Relaxed structures from a DFT study of Ru(CH2CHCHCH2)(PhEt) adsorbed on Ru(0001) precovered with 0.6 PhEt per nm²

They can include metastable forms and reference structures, such as a clean host or a free molecule. Learned potentials proposed many of the starting structures, and made any amorphous part.

A slab (C20H26Ru101), relaxed in rev-vdW-DF2 with the first 50 atoms held:
147
Lattice="13.5531 0 0 -6.7765 11.7373 0 0 0 25" pbc="T T F"
Ru 0 1.565 6
Ru 2.711 1.565 6
Ru 5.421 1.565 6
Ru 8.132 1.565 6
Ru 10.842 1.565 6
Ru -1.355 3.912 6
Ru 1.355 3.912 6
Ru 4.066 3.912 6
Ru 6.777 3.912 6
Ru 9.487 3.912 6
Ru -2.711 6.26 6
Ru 0 6.26 6
Ru 2.711 6.26 6
Ru 5.421 6.26 6
Ru 8.132 6.26 6
Ru -4.066 8.607 6
Ru -1.355 8.607 6
Ru 1.355 8.607 6
Ru 4.066 8.607 6
Ru 6.776 8.607 6
Ru -5.421 10.955 6
Ru -2.711 10.955 6
Ru 0 10.955 6
Ru 2.711 10.955 6
Ru 5.421 10.955 6
Ru 1.355 0.782 8.138
Ru 4.066 0.782 8.138
Ru 6.777 0.782 8.138
Ru 9.487 0.782 8.138
Ru 12.198 0.782 8.138
Ru 0 3.13 8.138
Ru 2.711 3.13 8.138
Ru 5.421 3.13 8.138
Ru 8.132 3.13 8.138
Ru 10.843 3.13 8.138
Ru -1.355 5.477 8.138
Ru 1.355 5.477 8.138
Ru 4.066 5.477 8.138
Ru 6.777 5.477 8.138
Ru 9.487 5.477 8.138
Ru -2.711 7.825 8.138
Ru 0 7.825 8.138
Ru 2.711 7.825 8.138
Ru 5.421 7.825 8.138
Ru 8.132 7.825 8.138
Ru -4.066 10.172 8.138
Ru -1.355 10.172 8.138
Ru 1.355 10.172 8.138
Ru 4.066 10.172 8.138
Ru 6.777 10.172 8.138
Ru 0.002 1.564 10.245
Ru 2.703 1.561 10.275
Ru 5.426 1.554 10.273
Ru 8.13 1.556 10.283
Ru 10.837 1.571 10.273
Ru -1.364 3.916 10.264
Ru 1.355 3.904 10.273
Ru 4.07 3.9 10.268
Ru 6.771 3.933 10.29
Ru 9.481 3.918 10.286
Ru -2.708 6.262 10.261
Ru 0.002 6.258 10.264
Ru 2.715 6.258 10.274
Ru 5.418 6.262 10.28
Ru 8.113 6.256 10.283
Ru -4.054 8.61 10.271
Ru -1.347 8.608 10.289
Ru 1.368 8.592 10.288
Ru 4.05 8.599 10.272
Ru 6.794 8.612 10.27
Ru 0.004 10.95 10.283
Ru -5.418 10.964 10.264
Ru -2.711 10.96 10.268
Ru 2.706 10.962 10.255
Ru 5.43 10.963 10.277
Ru 4.102 0.762 12.332
Ru 6.787 0.753 12.333
Ru 9.459 0.762 12.33
Ru 2.743 3.148 12.334
Ru 5.401 3.101 12.328
Ru 8.125 3.092 12.342
Ru 10.829 3.138 12.331
Ru -1.336 5.501 12.327
Ru 1.333 5.499 12.326
Ru -2.669 7.838 12.342
Ru -0.011 7.81 12.334
Ru 5.433 7.991 12.344
Ru -4.018 10.18 12.322
Ru -1.358 10.17 12.338
Ru 1.344 10.178 12.336
Ru 4.049 10.183 12.308
Ru 6.765 10.164 12.331
Ru 1.405 0.765 12.443
Ru 12.162 0.776 12.369
Ru -0.005 3.161 12.36
Ru 3.976 5.376 12.361
Ru 9.479 5.464 12.357
Ru 8.134 7.855 12.387
Ru 6.811 5.411 12.487
Ru 2.727 7.827 12.463
H 8.24 2.954 14.347
Ru 4.996 6.581 14.29
C 0.03 0.054 14.42
C 9.032 5.616 14.447
C 9.172 7.055 14.367
C 12.329 0.776 14.511
C -1.191 2.213 14.472
C 1.295 2.159 14.472
C 0.062 2.925 14.501
C 1.311 0.719 14.596
C 7.641 5.075 14.597
H -3.381 7.488 14.566
C 8.031 7.914 14.589
C 2.493 8.315 14.605
H 4.157 1.013 14.65
H 5.571 3.164 14.664
H 2.131 9.357 14.669
H 6.769 10.727 14.707
H 2.209 2.701 14.754
H 11.453 2.755 14.769
H 11.455 0.271 14.929
H 0.087 3.928 14.934
H 1.684 7.626 14.892
H 8.267 8.947 14.857
H -4.189 10.754 14.894
H 9.834 5.083 14.981
C 7.672 3.626 15.069
H 2.533 5.618 15.176
C 6.867 7.35 15.282
C 6.352 2.968 15.43
C 6.722 5.933 15.389
C 3.717 8.118 15.388
C -4.403 11.722 15.397
H 6.469 1.878 15.519
C 3.685 0.72 15.614
C 3.489 5.69 15.7
H 4.284 9.017 15.654
H 8.351 3.57 15.95
H 4.409 0.075 16.132
H 6.467 7.985 16.08
H 3.554 1.64 16.205
H 3.802 4.779 16.217
C 3.982 6.939 16.153
H 6.346 5.513 16.333
H 5.953 3.352 16.383
H -4.841 11.468 16.382
H 4.675 6.992 16.998

A slab (C20H26Ru101), relaxed in rev-vdW-DF2 with the first 50 atoms held:
147
Lattice="13.5531 0 0 -6.7765 11.7373 0 0 0 25" pbc="T T F"
Ru 0 1.565 6
Ru 2.711 1.565 6
Ru 5.421 1.565 6
Ru 8.132 1.565 6
Ru 10.842 1.565 6
Ru -1.355 3.912 6
Ru 1.355 3.912 6
Ru 4.066 3.912 6
Ru 6.777 3.912 6
Ru 9.487 3.912 6
Ru -2.711 6.26 6
Ru 0 6.26 6
Ru 2.711 6.26 6
Ru 5.421 6.26 6
Ru 8.132 6.26 6
Ru -4.066 8.607 6
Ru -1.355 8.607 6
Ru 1.355 8.607 6
Ru 4.066 8.607 6
Ru 6.776 8.607 6
Ru -5.421 10.955 6
Ru -2.711 10.955 6
Ru 0 10.955 6
Ru 2.711 10.955 6
Ru 5.421 10.955 6
Ru 1.355 0.782 8.138
Ru 4.066 0.782 8.138
Ru 6.777 0.782 8.138
Ru 9.487 0.782 8.138
Ru 12.198 0.782 8.138
Ru 0 3.13 8.138
Ru 2.711 3.13 8.138
Ru 5.421 3.13 8.138
Ru 8.132 3.13 8.138
Ru 10.843 3.13 8.138
Ru -1.355 5.477 8.138
Ru 1.355 5.477 8.138
Ru 4.066 5.477 8.138
Ru 6.777 5.477 8.138
Ru 9.487 5.477 8.138
Ru -2.711 7.825 8.138
Ru 0 7.825 8.138
Ru 2.711 7.825 8.138
Ru 5.421 7.825 8.138
Ru 8.132 7.825 8.138
Ru -4.066 10.172 8.138
Ru -1.355 10.172 8.138
Ru 1.355 10.172 8.138
Ru 4.066 10.172 8.138
Ru 6.777 10.172 8.138
Ru 9.491 3.91 10.245
Ru -1.369 8.615 10.243
Ru 0.005 1.571 10.268
Ru 2.708 1.56 10.279
Ru 5.423 1.561 10.273
Ru 8.132 1.569 10.269
Ru 10.838 1.571 10.272
Ru -1.356 3.914 10.276
Ru 1.357 3.913 10.277
Ru 4.055 3.899 10.283
Ru 6.775 3.905 10.266
Ru -2.714 6.259 10.265
Ru 0.011 6.257 10.267
Ru 2.706 6.267 10.274
Ru 5.413 6.255 10.263
Ru 8.136 6.258 10.268
Ru -4.067 8.611 10.275
Ru 1.353 8.608 10.277
Ru 4.068 8.606 10.265
Ru 6.777 8.612 10.261
Ru -5.426 10.948 10.277
Ru -2.719 10.955 10.28
Ru -0.005 10.957 10.29
Ru 2.696 10.954 10.309
Ru 5.428 10.964 10.264
Ru 1.358 0.787 12.334
Ru 4.069 0.78 12.343
Ru 6.752 0.754 12.329
Ru 12.236 0.802 12.31
Ru 0.036 3.142 12.328
Ru 2.699 3.108 12.345
Ru 5.389 3.116 12.318
Ru 4.062 5.429 12.329
Ru -1.328 5.496 12.311
Ru 6.773 5.455 12.289
Ru 9.49 5.503 12.321
Ru -2.711 7.828 12.32
Ru -0.024 7.813 12.333
Ru 8.174 7.808 12.319
Ru -4.05 10.164 12.338
Ru -1.386 10.174 12.338
Ru 8.073 3.167 12.414
Ru 10.908 3.152 12.432
Ru 1.356 5.495 12.368
Ru 5.458 7.726 12.399
Ru 6.769 10.144 12.414
Ru 1.311 10.154 12.374
Ru 4.061 10.188 12.36
Ru 9.476 0.778 12.45
Ru 2.716 7.83 12.48
H 3.844 5.48 14.445
C 3.625 8.381 14.428
C 8.718 1.331 14.528
C 10.147 1.322 14.543
C 8.003 2.601 14.522
C 8.75 3.823 14.465
C 10.21 3.804 14.472
C 4.792 7.467 14.533
Ru 1.194 7.965 14.516
C 6.122 7.994 14.52
C 6.417 9.425 14.503
C 3.937 9.827 14.472
C 5.29 10.309 14.509
C 10.925 2.565 14.566
H 6.328 5.045 14.743
H 8.28 4.734 14.837
H 6.937 7.337 14.84
H 5.475 11.332 14.841
H 8.186 0.465 14.928
H 6.99 2.616 14.93
H 10.707 4.701 14.857
H -1.001 6.135 14.882
H 3.158 10.454 14.909
H 10.624 0.468 15.015
H -0.696 1.694 15.008
H 7.338 9.758 14.991
H -0.728 3.451 15.05
C 4.487 6.105 15.131
C -0.696 7.13 15.222
H -1.504 7.87 15.169
C -1.315 2.554 15.325
H 2.9 8.093 15.288
H -0.588 9.76 15.516
C 5.663 5.272 15.598
C 0.448 9.57 15.81
H 5.313 4.306 15.992
H 3.787 6.273 15.975
H 1.039 10.478 15.955
C 0.256 7.171 16.293
H 6.249 5.779 16.38
C 0.806 8.444 16.61
C 12.021 2.514 16.844
H 0.646 6.268 16.768
H 11.457 1.617 17.142
H 11.455 3.395 17.183
H 1.644 8.5 17.311
H -0.569 2.5 17.375

A slab (C20H26Ru101), relaxed in rev-vdW-DF2 with the first 50 atoms held:
147
Lattice="13.5531 0 0 -6.7765 11.7373 0 0 0 25" pbc="T T F"
Ru 0 1.565 6
Ru 2.711 1.565 6
Ru 5.421 1.565 6
Ru 8.132 1.565 6
Ru 10.842 1.565 6
Ru -1.355 3.912 6
Ru 1.355 3.912 6
Ru 4.066 3.912 6
Ru 6.777 3.912 6
Ru 9.487 3.912 6
Ru -2.711 6.26 6
Ru 0 6.26 6
Ru 2.711 6.26 6
Ru 5.421 6.26 6
Ru 8.132 6.26 6
Ru -4.066 8.607 6
Ru -1.355 8.607 6
Ru 1.355 8.607 6
Ru 4.066 8.607 6
Ru 6.776 8.607 6
Ru -5.421 10.955 6
Ru -2.711 10.955 6
Ru 0 10.955 6
Ru 2.711 10.955 6
Ru 5.421 10.955 6
Ru 1.355 0.782 8.138
Ru 4.066 0.782 8.138
Ru 6.777 0.782 8.138
Ru 9.487 0.782 8.138
Ru 12.198 0.782 8.138
Ru 0 3.13 8.138
Ru 2.711 3.13 8.138
Ru 5.421 3.13 8.138
Ru 8.132 3.13 8.138
Ru 10.843 3.13 8.138
Ru -1.355 5.477 8.138
Ru 1.355 5.477 8.138
Ru 4.066 5.477 8.138
Ru 6.777 5.477 8.138
Ru 9.487 5.477 8.138
Ru -2.711 7.825 8.138
Ru 0 7.825 8.138
Ru 2.711 7.825 8.138
Ru 5.421 7.825 8.138
Ru 8.132 7.825 8.138
Ru -4.066 10.172 8.138
Ru -1.355 10.172 8.138
Ru 1.355 10.172 8.138
Ru 4.066 10.172 8.138
Ru 6.777 10.172 8.138
Ru 0.001 1.566 10.247
Ru 2.705 1.563 10.273
Ru 5.423 1.553 10.273
Ru 8.129 1.557 10.282
Ru 10.839 1.571 10.275
Ru -1.359 3.909 10.27
Ru 1.354 3.905 10.271
Ru 4.07 3.902 10.271
Ru 6.771 3.931 10.291
Ru 9.482 3.916 10.287
Ru -2.708 6.26 10.264
Ru 0.005 6.259 10.264
Ru 2.715 6.258 10.275
Ru 5.418 6.261 10.28
Ru 8.113 6.254 10.282
Ru -4.053 8.605 10.268
Ru -1.347 8.608 10.288
Ru 1.367 8.594 10.288
Ru 4.05 8.6 10.274
Ru 6.793 8.61 10.269
Ru -5.417 10.954 10.255
Ru -2.712 10.958 10.267
Ru 0.003 10.951 10.286
Ru 2.706 10.961 10.256
Ru 5.427 10.961 10.275
Ru 4.093 0.764 12.33
Ru 6.779 0.755 12.335
Ru 9.454 0.76 12.33
Ru 5.393 3.095 12.332
Ru 8.124 3.093 12.342
Ru 10.828 3.13 12.338
Ru 2.741 3.154 12.339
Ru -1.341 5.502 12.325
Ru 1.339 5.51 12.325
Ru -2.671 7.842 12.342
Ru -0.012 7.817 12.332
Ru 5.432 7.992 12.343
Ru -4.02 10.187 12.318
Ru -1.367 10.178 12.342
Ru 1.344 10.177 12.337
Ru 4.055 10.189 12.309
Ru 6.771 10.159 12.32
Ru 1.383 0.762 12.382
Ru 12.163 0.777 12.375
Ru 0.005 3.178 12.403
Ru 3.986 5.386 12.367
Ru 9.477 5.461 12.357
Ru 8.136 7.855 12.382
Ru 6.809 5.414 12.49
Ru 2.727 7.83 12.462
Ru 5.01 6.6 14.304
C 12.245 2.261 14.425
H 8.204 2.966 14.358
C 9.032 5.619 14.446
C 9.186 7.058 14.356
C 0.07 0.2 14.495
C 12.322 0.821 14.522
C 1.271 0.988 14.527
C 1.153 2.432 14.457
C -0.126 3.1 14.544
C 7.634 5.093 14.603
H -3.362 7.482 14.553
C 8.057 7.934 14.58
C 2.509 8.341 14.599
H 11.284 2.725 14.711
H 2.04 3.016 14.749
H 5.539 3.2 14.667
H 2.138 9.381 14.658
H 8.311 8.968 14.839
H 6.91 10.883 14.794
H 11.477 0.27 14.942
H -1.156 4.942 14.942
H 1.709 7.65 14.905
H 2.182 0.559 14.952
H 0.6 5.067 15.001
H 9.825 5.083 14.991
C 7.646 3.645 15.081
H 2.577 5.664 15.234
C -0.243 4.411 15.286
C 6.889 7.383 15.278
C 6.315 3.004 15.44
C 6.734 5.967 15.4
C 3.744 8.165 15.373
H 6.415 1.914 15.542
H 4.312 9.073 15.605
C 3.53 5.748 15.757
H 8.32 3.584 15.964
H 6.494 8.028 16.069
C 4.02 7.011 16.171
H 3.847 4.852 16.295
H 5.915 3.405 16.385
H 6.368 5.561 16.353
C -0.278 4.228 16.808
H 4.721 7.091 17.006
H -1.132 3.605 17.113
H 0.642 3.739 17.164
H -0.364 5.2 17.316

A slab (C20H26Ru101), relaxed in rev-vdW-DF2 with the first 50 atoms held:
147
Lattice="13.5531 0 0 -6.7765 11.7373 0 0 0 25" pbc="T T F"
Ru 0 1.565 6
Ru 2.711 1.565 6
Ru 5.421 1.565 6
Ru 8.132 1.565 6
Ru 10.842 1.565 6
Ru -1.355 3.912 6
Ru 1.355 3.912 6
Ru 4.066 3.912 6
Ru 6.777 3.912 6
Ru 9.487 3.912 6
Ru -2.711 6.26 6
Ru 0 6.26 6
Ru 2.711 6.26 6
Ru 5.421 6.26 6
Ru 8.132 6.26 6
Ru -4.066 8.607 6
Ru -1.355 8.607 6
Ru 1.355 8.607 6
Ru 4.066 8.607 6
Ru 6.776 8.607 6
Ru -5.421 10.955 6
Ru -2.711 10.955 6
Ru 0 10.955 6
Ru 2.711 10.955 6
Ru 5.421 10.955 6
Ru 1.355 0.782 8.138
Ru 4.066 0.782 8.138
Ru 6.777 0.782 8.138
Ru 9.487 0.782 8.138
Ru 12.198 0.782 8.138
Ru 0 3.13 8.138
Ru 2.711 3.13 8.138
Ru 5.421 3.13 8.138
Ru 8.132 3.13 8.138
Ru 10.843 3.13 8.138
Ru -1.355 5.477 8.138
Ru 1.355 5.477 8.138
Ru 4.066 5.477 8.138
Ru 6.777 5.477 8.138
Ru 9.487 5.477 8.138
Ru -2.711 7.825 8.138
Ru 0 7.825 8.138
Ru 2.711 7.825 8.138
Ru 5.421 7.825 8.138
Ru 8.132 7.825 8.138
Ru -4.066 10.172 8.138
Ru -1.355 10.172 8.138
Ru 1.355 10.172 8.138
Ru 4.066 10.172 8.138
Ru 6.777 10.172 8.138
Ru 0.005 6.259 10.249
Ru 8.13 6.25 10.246
Ru 0.003 1.578 10.287
Ru 2.713 1.569 10.27
Ru 5.423 1.568 10.274
Ru 8.129 1.567 10.27
Ru 10.844 1.554 10.251
Ru -1.354 3.92 10.275
Ru 1.359 3.908 10.275
Ru 4.066 3.905 10.283
Ru 6.776 3.913 10.274
Ru 9.493 3.909 10.282
Ru -2.725 6.262 10.269
Ru 2.718 6.257 10.284
Ru 5.42 6.257 10.289
Ru -4.056 8.609 10.256
Ru -1.358 8.604 10.275
Ru 1.366 8.605 10.287
Ru 4.061 8.609 10.255
Ru 6.778 8.612 10.267
Ru -5.417 10.956 10.285
Ru -2.708 10.954 10.277
Ru 0.002 10.955 10.283
Ru 2.706 10.952 10.268
Ru 5.429 10.95 10.281
Ru 1.351 0.789 12.34
Ru 4.068 0.784 12.339
Ru 6.777 0.789 12.339
Ru 9.477 0.829 12.311
Ru 12.218 0.8 12.325
Ru 2.704 3.113 12.333
Ru 5.438 3.122 12.339
Ru 8.112 3.092 12.335
Ru 10.805 3.056 12.349
Ru 4.072 5.416 12.348
Ru 6.783 5.441 12.336
Ru -1.325 5.537 12.334
Ru 1.334 5.464 12.329
Ru 0.003 7.816 12.325
Ru 8.165 7.838 12.338
Ru -4.067 10.21 12.332
Ru -1.329 10.202 12.329
Ru 1.334 10.203 12.35
Ru 6.816 10.209 12.339
Ru 0.026 3.129 12.379
Ru 9.492 5.414 12.437
Ru 2.7 7.8 12.411
Ru 5.43 7.821 12.352
Ru 4.056 10.226 12.393
Ru -2.66 7.831 12.459
C 8.487 6.296 14.319
Ru -1.611 4.197 14.394
C 8.632 7.74 14.427
C 5.293 9.361 14.431
H 4.251 5.202 14.513
H -0.282 7.799 14.549
C 5.158 7.921 14.496
C -3.553 8.256 14.48
C 2.838 9.638 14.451
C 4.148 10.226 14.538
H 7.493 5.869 14.556
C 3.823 7.35 14.584
C 2.678 8.201 14.571
C 9.605 5.423 14.67
C -2.408 7.405 14.689
H -3.46 9.318 14.747
H 6.271 9.799 14.686
H 1.978 10.269 14.725
H -1.336 10.117 14.806
H 4.271 11.236 14.935
H 5.967 7.357 14.965
H 1.746 7.817 14.991
H 7.875 8.299 14.986
H 9.289 4.487 15.141
H 2.616 5.651 15.061
C -2.674 5.999 15.108
C 3.674 5.951 15.126
H 11.913 1.584 15.194
H 0.297 2.418 15.245
H 10.131 2.026 15.338
H 1.097 4.053 15.33
C -1.123 7.981 15.27
C 0.167 3.49 15.429
C 11.17 2.343 15.455
C -1.13 9.449 15.668
H -0.844 7.362 16.145
H -0.148 9.746 16.066
H -2.474 5.89 16.188
C 11.477 3.35 16.402
C -0.786 3.948 16.394
H -1.889 9.656 16.438
C 4.175 5.806 16.571
H 5.253 6.003 16.652
H 3.99 4.785 16.935
H 10.685 3.806 17.003
H -0.598 4.83 17.012
H 3.648 6.513 17.231

A slab (C20H26Ru101), relaxed in rev-vdW-DF2 with the first 50 atoms held:
147
Lattice="13.5531 0 0 -6.7765 11.7373 0 0 0 32.5" pbc="T T F"
Ru 0 1.565 6
Ru 2.711 1.565 6
Ru 5.421 1.565 6
Ru 8.132 1.565 6
Ru 10.842 1.565 6
Ru -1.355 3.912 6
Ru 1.355 3.912 6
Ru 4.066 3.912 6
Ru 6.777 3.912 6
Ru 9.487 3.912 6
Ru -2.711 6.26 6
Ru 0 6.26 6
Ru 2.711 6.26 6
Ru 5.421 6.26 6
Ru 8.132 6.26 6
Ru -4.066 8.607 6
Ru -1.355 8.607 6
Ru 1.355 8.607 6
Ru 4.066 8.607 6
Ru 6.776 8.607 6
Ru -5.421 10.955 6
Ru -2.711 10.955 6
Ru 0 10.955 6
Ru 2.711 10.955 6
Ru 5.421 10.955 6
Ru 1.355 0.782 8.138
Ru 4.066 0.782 8.138
Ru 6.777 0.782 8.138
Ru 9.487 0.782 8.138
Ru 12.198 0.782 8.138
Ru 0 3.13 8.138
Ru 2.711 3.13 8.138
Ru 5.421 3.13 8.138
Ru 8.132 3.13 8.138
Ru 10.843 3.13 8.138
Ru -1.355 5.477 8.138
Ru 1.355 5.477 8.138
Ru 4.066 5.477 8.138
Ru 6.777 5.477 8.138
Ru 9.487 5.477 8.138
Ru -2.711 7.825 8.138
Ru 0 7.825 8.138
Ru 2.711 7.825 8.138
Ru 5.421 7.825 8.138
Ru 8.132 7.825 8.138
Ru -4.066 10.172 8.138
Ru -1.355 10.172 8.138
Ru 1.355 10.172 8.138
Ru 4.066 10.172 8.138
Ru 6.777 10.172 8.138
Ru 8.131 1.566 10.245
Ru 0.001 1.563 10.278
Ru 2.709 1.564 10.279
Ru 5.422 1.568 10.276
Ru 10.845 1.569 10.274
Ru -1.354 3.913 10.285
Ru 1.355 3.913 10.275
Ru 4.063 3.914 10.284
Ru 6.774 3.911 10.279
Ru 9.491 3.913 10.273
Ru -2.712 6.262 10.277
Ru 0.001 6.26 10.275
Ru 2.71 6.261 10.275
Ru 5.422 6.263 10.276
Ru 8.131 6.263 10.265
Ru -4.068 8.609 10.274
Ru -1.357 8.608 10.279
Ru 1.356 8.606 10.284
Ru 4.068 8.608 10.277
Ru 6.778 8.609 10.274
Ru -5.421 10.953 10.273
Ru -2.714 10.955 10.267
Ru 0.003 10.955 10.274
Ru 2.707 10.955 10.278
Ru 5.422 10.956 10.265
Ru 1.354 0.781 12.342
Ru 4.027 0.774 12.334
Ru 12.233 0.77 12.333
Ru 0 3.123 12.342
Ru 2.71 3.128 12.341
Ru 10.888 3.154 12.349
Ru -1.361 5.48 12.341
Ru 1.357 5.477 12.341
Ru 4.072 5.479 12.34
Ru 6.769 5.516 12.332
Ru 9.492 5.513 12.332
Ru -2.71 7.823 12.341
Ru -0.003 7.826 12.341
Ru 2.716 7.83 12.341
Ru 5.423 7.826 12.342
Ru 8.133 7.824 12.342
Ru -1.384 10.146 12.332
Ru 4.098 10.146 12.331
Ru -4.07 10.169 12.34
Ru 6.775 10.174 12.343
Ru 6.739 0.758 12.389
Ru 9.519 0.767 12.373
Ru 5.375 3.159 12.354
Ru 8.136 3.167 12.375
Ru 1.358 10.121 12.354
C 8.077 0.111 14.428
C 6.849 2.252 14.422
C 6.806 0.805 14.524
C 9.339 0.813 14.52
C 9.328 2.252 14.489
C 8.092 2.988 14.52
H 5.93 2.794 14.705
H 1.304 10.782 14.713
H 10.247 2.779 14.781
H 10.205 0.294 14.937
H 4.706 0.615 14.943
H 8.08 3.995 14.944
H -1.18 10.821 14.969
C 5.661 0.151 15.263
C 5.813 0.268 16.785
H 5.843 1.325 17.094
H -0.034 11.524 17.126
H -1.808 11.523 17.299
H 7.826 3.766 18.749
H 10.285 3.66 19.338
H 6.258 0.965 19.519
C 8.192 4.226 19.671
C 9.58 4.167 20.003
H 8.563 0.349 20.215
H -2.36 11.158 20.244
H 6.242 4.627 20.526
C 5.904 0.989 20.562
H 5.151 1.792 20.622
C 7.317 4.757 20.677
H -0.79 10.561 20.836
C -1.519 11.381 20.917
C 8.388 0.904 21.141
H 7.576 5.686 21.194
C 9.948 4.644 21.305
C 7.06 1.322 21.465
Ru 8.448 3.084 21.461
H 10.96 4.421 21.653
H 9.558 5.599 21.668
H 10.483 0.852 21.761
H -1.901 11.388 21.949
C 9.473 1.172 22.022
C 6.871 2.09 22.648
H 5.876 2.488 22.862
C 9.254 1.951 23.187
C 7.948 2.408 23.523
H 10.102 2.235 23.812
H 7.782 3.016 24.411

A slab (C20H26Ru101), relaxed in rev-vdW-DF2 with the first 50 atoms held:
147
Lattice="13.5531 0 0 -6.7765 11.7373 0 0 0 32.5" pbc="T T F"
Ru 0 1.565 6
Ru 2.711 1.565 6
Ru 5.421 1.565 6
Ru 8.132 1.565 6
Ru 10.842 1.565 6
Ru -1.355 3.912 6
Ru 1.355 3.912 6
Ru 4.066 3.912 6
Ru 6.777 3.912 6
Ru 9.487 3.912 6
Ru -2.711 6.26 6
Ru 0 6.26 6
Ru 2.711 6.26 6
Ru 5.421 6.26 6
Ru 8.132 6.26 6
Ru -4.066 8.607 6
Ru -1.355 8.607 6
Ru 1.355 8.607 6
Ru 4.066 8.607 6
Ru 6.776 8.607 6
Ru -5.421 10.955 6
Ru -2.711 10.955 6
Ru 0 10.955 6
Ru 2.711 10.955 6
Ru 5.421 10.955 6
Ru 1.355 0.782 8.138
Ru 4.066 0.782 8.138
Ru 6.777 0.782 8.138
Ru 9.487 0.782 8.138
Ru 12.198 0.782 8.138
Ru 0 3.13 8.138
Ru 2.711 3.13 8.138
Ru 5.421 3.13 8.138
Ru 8.132 3.13 8.138
Ru 10.843 3.13 8.138
Ru -1.355 5.477 8.138
Ru 1.355 5.477 8.138
Ru 4.066 5.477 8.138
Ru 6.777 5.477 8.138
Ru 9.487 5.477 8.138
Ru -2.711 7.825 8.138
Ru 0 7.825 8.138
Ru 2.711 7.825 8.138
Ru 5.421 7.825 8.138
Ru 8.132 7.825 8.138
Ru -4.066 10.172 8.138
Ru -1.355 10.172 8.138
Ru 1.355 10.172 8.138
Ru 4.066 10.172 8.138
Ru 6.777 10.172 8.138
Ru 8.13 1.566 10.246
Ru 0.001 1.563 10.278
Ru 2.709 1.564 10.279
Ru 5.423 1.567 10.279
Ru 10.845 1.57 10.273
Ru -1.354 3.913 10.285
Ru 1.355 3.914 10.275
Ru 4.064 3.913 10.284
Ru 6.773 3.911 10.278
Ru 9.492 3.913 10.273
Ru -2.712 6.262 10.278
Ru 0.001 6.26 10.275
Ru 2.71 6.261 10.276
Ru 5.422 6.263 10.276
Ru 8.131 6.263 10.266
Ru -4.069 8.609 10.274
Ru -1.357 8.608 10.279
Ru 1.355 8.607 10.284
Ru 4.068 8.608 10.277
Ru 6.778 8.609 10.274
Ru -5.422 10.953 10.273
Ru -2.713 10.955 10.267
Ru 0.004 10.956 10.277
Ru 2.707 10.954 10.277
Ru 5.422 10.956 10.265
Ru 1.354 0.781 12.342
Ru 4.026 0.773 12.334
Ru 12.234 0.77 12.333
Ru 0 3.123 12.342
Ru 2.709 3.127 12.341
Ru 10.888 3.154 12.349
Ru -1.361 5.48 12.341
Ru 1.357 5.477 12.341
Ru 4.072 5.479 12.34
Ru 6.769 5.514 12.332
Ru 9.492 5.515 12.332
Ru -2.71 7.823 12.341
Ru -0.004 7.826 12.341
Ru 2.715 7.829 12.341
Ru 5.423 7.826 12.342
Ru 8.133 7.823 12.342
Ru -1.387 10.144 12.333
Ru 4.096 10.147 12.331
Ru -4.071 10.169 12.34
Ru 6.774 10.174 12.343
Ru 6.738 0.758 12.403
Ru 9.518 0.768 12.368
Ru 5.375 3.156 12.355
Ru 8.134 3.165 12.37
Ru 1.357 10.123 12.355
C 8.053 0.105 14.435
C 6.826 2.24 14.435
C 6.784 0.796 14.545
C 9.317 0.806 14.513
C 9.306 2.245 14.484
C 8.068 2.979 14.516
H 5.908 2.783 14.719
H 1.282 10.776 14.719
H 10.223 2.772 14.779
H 10.181 0.289 14.939
H 8.057 3.985 14.942
H 4.683 0.601 14.952
H -1.203 10.809 14.964
C 5.636 0.135 15.272
C 5.777 0.229 16.797
H 5.784 1.277 17.133
H -0.065 11.494 17.138
H -1.839 11.455 17.291
H 2.605 1.72 18.646
H 5.986 3.251 18.757
H 1.593 3.115 19.045
H 3.365 3.229 19.197
H 7.763 1.553 19.336
C 2.499 2.567 19.339
H 4.054 0.258 19.521
C 6.477 3.245 19.735
C 7.513 2.318 20.076
H -0.678 10.922 20.429
C 4.345 0.456 20.552
H 5.109 4.71 20.627
H 8.367 2.647 20.674
C 2.399 2.113 20.796
C 5.978 4.067 20.791
H 1.53 1.441 20.913
C -1.269 11.572 21.074
C 3.622 1.407 21.331
Ru 5.764 2.012 21.334
H 2.198 2.985 21.439
C 6.575 3.875 22.081
H 7.663 3.826 22.177
C 5.929 0.064 22.421
C 4.047 1.63 22.678
H 0.046 11.32 22.813
H 6.08 4.346 22.935
C 5.184 0.964 23.216
H 3.517 2.364 23.288
H 5.516 1.196 24.228
